Relaxed point defects in CuAu3Ti4 (Pmm2)

Each is one defect in a periodic cell, named by the atoms that it adds and removes. Nearby atoms may have rearranged, and its site needn't be the most stable one. Unless it was free, the lattice is the bulk crystal's, which may come from another functional.

One Cu vacancy (Au24Cu7Ti32), relaxed in LDA:
63
Lattice="9.0978 -5.4283 0 18.1957 0 0 -9.0978 10.8565 9.7941" pbc="T T T"
Au 2.25 0 0.744
Au 6.815 0 0.712
Au 11.381 0 0.712
Au 15.945 0 0.744
Au 6.816 -2.713 0.871
Au 11.38 -2.713 0.871
Au 15.914 -2.715 0.871
Au 20.478 -2.715 0.871
Ti 18.196 -1.35 1.493
Ti 4.539 -1.308 1.544
Ti 9.098 -1.291 1.519
Ti 13.656 -1.308 1.544
Ti 4.539 1.308 1.544
Ti 9.098 1.291 1.519
Ti 13.656 1.308 1.544
Ti 0 1.35 1.493
Ti 6.822 -1.334 3.301
Ti 11.374 -1.334 3.301
Ti 15.954 -1.335 3.342
Ti 20.437 -1.335 3.342
Ti 2.241 1.335 3.342
Ti 6.822 1.334 3.301
Ti 11.374 1.334 3.301
Ti 15.954 1.335 3.342
Cu 4.547 0 4.01
Cu 9.098 0 4.015
Cu 13.648 0 4.01
Au 0 2.738 3.972
Au 4.549 2.714 3.983
Au 9.098 2.691 3.972
Au 13.647 2.714 3.983
Au -2.26 5.428 5.619
Au 2.26 5.428 5.619
Au 6.77 5.428 5.648
Au 11.426 5.428 5.648
Au 2.269 2.71 5.762
Au 6.828 2.719 5.762
Au 11.367 2.719 5.762
Au 15.926 2.71 5.762
Ti 0 4.078 6.432
Ti 4.527 4.112 6.435
Ti 13.668 4.112 6.435
Ti 9.098 4.169 6.354
Ti -4.527 6.744 6.435
Ti 4.527 6.744 6.435
Ti 9.098 6.688 6.354
Ti 0 6.778 6.432
Ti 2.283 4.113 8.214
Ti 6.833 4.074 8.199
Ti 11.363 4.074 8.199
Ti 15.912 4.113 8.214
Ti -2.283 6.744 8.214
Ti 2.283 6.744 8.214
Ti 6.833 6.782 8.199
Ti 11.363 6.782 8.199
Cu 0 5.428 8.901
Cu 4.554 5.428 8.917
Cu 9.098 5.428 8.884
Cu 13.641 5.428 8.917
Au -4.549 8.142 8.893
Au 4.549 8.142 8.893
Au 9.098 8.13 8.87
Au 0 8.155 8.87
